Relaxed structures: LaSi2 on GaP(110)

The contact is strained to fit the semiconductor's face, in one or more orientations, and the learned potential PET-MAD chose the terminations. DFT then relaxed each cell, with the semiconductor's middle held.

A periodic cell with two interfaces (Ga51La24P52Si36), relaxed in r2SCAN:
163
Lattice="-7.7075 0 0 -3.8537 -10.9 0 0.5386 -3.9683 41.2801" pbc="T T T"
Ga -9.634 -8.175 0
Ga -5.781 -8.175 0
P -7.707 -6.812 0
P -3.854 -6.812 0
Ga -5.781 -2.725 0
Ga -1.927 -2.725 0
P -7.707 -1.362 0
P -3.854 -1.362 0
Ga -7.707 -10.9 1.927
Ga -3.854 -10.9 1.927
P -9.634 -9.537 1.927
P -5.781 -9.537 1.927
Ga -7.707 -5.45 1.927
Ga -3.854 -5.45 1.927
P -5.781 -4.088 1.927
P -1.927 -4.088 1.927
Ga -9.634 -8.175 3.854
Ga -5.781 -8.175 3.854
P -7.707 -6.812 3.854
P -3.854 -6.812 3.854
Ga -5.781 -2.725 3.854
Ga -1.927 -2.725 3.854
P -7.707 -1.362 3.854
P -3.854 -1.362 3.854
Ga -7.704 -10.841 5.719
P -5.781 -4.121 5.743
Ga -3.845 -10.854 5.76
P -9.619 -9.492 5.817
P -5.78 -9.513 5.79
Ga -7.707 -5.467 5.793
Ga -3.847 -5.476 5.778
P -1.92 -4.087 5.813
Ga -5.814 -2.674 7.57
P -3.89 -1.341 7.58
P -3.872 -6.93 7.656
Ga -1.903 -2.586 7.662
P -7.674 -1.257 7.697
Ga -5.817 -8.306 7.837
Ga -9.578 -8.188 7.824
P -7.656 -6.807 7.759
Ga -3.875 -5.397 9.366
Ga -7.777 -11.096 9.591
Ga -7.628 -5.352 9.606
P -1.916 -4.022 9.562
P -5.707 -3.896 9.55
P -5.859 -9.674 9.774
Ga -3.808 -11.074 9.854
P -9.59 -9.43 9.867
Ga -4.481 -2.462 11.148
P -3.501 -6.233 11.514
Ga -9.208 -7.625 11.721
Si -2.726 -4.071 11.828
La -7.779 -2.69 11.791
P -7.617 -5.816 11.917
La -4.324 -8.952 12.152
La -8.027 -10.591 12.622
P -5.336 -11.492 13.162
Ga -7.031 -7.699 13.385
La -5.272 -5.164 13.557
P -5.528 -2.122 13.619
Si -9.327 -8.423 14.214
La -1.445 -5.266 14.715
Si -1.726 -2.051 14.849
Si -3.67 -7.621 14.998
Si -7.16 -3.009 14.984
La -3.278 -10.807 15.241
Si -4.125 -5.728 16.387
Si -6.419 -4.823 16.404
La -6.286 -8.038 16.473
La -4.324 -2.562 16.508
Si -6.051 -11.182 16.615
Si -8.274 -10.325 16.559
Si -8.003 -5.787 17.883
Si -2.515 -4.819 17.907
La -2.372 -8.029 18.005
La -0.424 -2.596 18.031
Si -9.893 -11.23 18.119
Si -4.436 -10.284 18.123
Si -5.13 -8.47 19.523
Si -7.364 -7.551 19.492
La -5.265 -5.312 19.494
Si -3.155 -3.067 19.518
Si -5.392 -2.148 19.544
La -7.179 -10.769 19.623
Si -3.486 -7.578 21.029
La -1.405 -5.297 21.001
Si -7.052 -3.038 21.038
La -3.319 -10.762 21.084
Si -8.941 -8.49 21.081
Si -1.579 -2.096 21.059
Si -4.145 -5.763 22.51
Si -6.391 -4.841 22.535
Si -6.061 -11.202 22.624
Si -8.295 -10.293 22.632
La -6.244 -8.004 22.621
La -4.292 -2.57 22.585
La -2.379 -8.016 24.044
Si -9.906 -11.248 24.126
Si -4.469 -10.245 24.147
Si -8.019 -5.708 24.13
Si -2.549 -4.826 24.073
La -0.455 -2.56 24.056
La -5.262 -5.331 25.482
La -7.272 -10.717 25.604
Si -9.327 -13.112 25.66
Si -5.138 -8.494 25.707
Si -3.205 -3.004 25.654
Si -7.489 -7.545 25.762
La -3.323 -10.82 26.988
Si -5.501 -12.899 27.107
La -1.349 -5.135 27.079
Si -9.187 -8.299 27.321
Si -3.699 -7.336 27.282
La -4.301 -2.974 28.499
La -6.379 -8.52 28.551
P -6.827 -5.312 29.406
Ga -5.5 -12.155 29.628
Ga -9.735 -11.858 29.71
Ga -1.151 -6.849 29.703
Ga -4.685 -6.492 29.679
P -7.511 -10.867 29.752
P -3.878 -10.418 29.769
P -2.827 -5.163 29.791
Ga -7.111 -4.073 31.503
P -9.119 -13.503 31.568
P -5.146 -13.493 31.6
P -5.299 -7.964 31.636
Ga -7.199 -9.525 31.693
P -1.383 -8.103 31.679
Ga -3.424 -9.335 31.77
Ga -3.216 -3.894 31.756
Ga -9.072 -12.174 33.539
P -7.216 -5.302 33.541
Ga -5.165 -12.162 33.554
P -7.12 -10.836 33.61
P -3.273 -10.775 33.609
Ga -5.314 -6.654 33.582
Ga -1.406 -6.685 33.574
P -3.347 -5.335 33.6
P -9.104 -13.509 35.493
P -5.242 -13.506 35.498
Ga -7.159 -9.424 35.505
Ga -3.306 -9.407 35.519
P -5.242 -8.051 35.492
P -1.378 -8.055 35.499
Ga -7.181 -3.965 35.492
Ga -3.32 -3.962 35.512
Ga -9.096 -12.143 37.426
Ga -5.242 -12.143 37.426
P -7.169 -10.781 37.426
P -3.315 -10.781 37.426
Ga -5.242 -6.693 37.426
Ga -1.388 -6.693 37.426
P -7.169 -5.331 37.426
P -3.315 -5.331 37.426
P -9.096 -13.506 39.353
P -5.242 -13.506 39.353
Ga -7.169 -9.418 39.353
Ga -3.315 -9.418 39.353
P -5.242 -8.056 39.353
P -1.388 -8.056 39.353
Ga -7.169 -3.968 39.353
Ga -3.315 -3.968 39.353
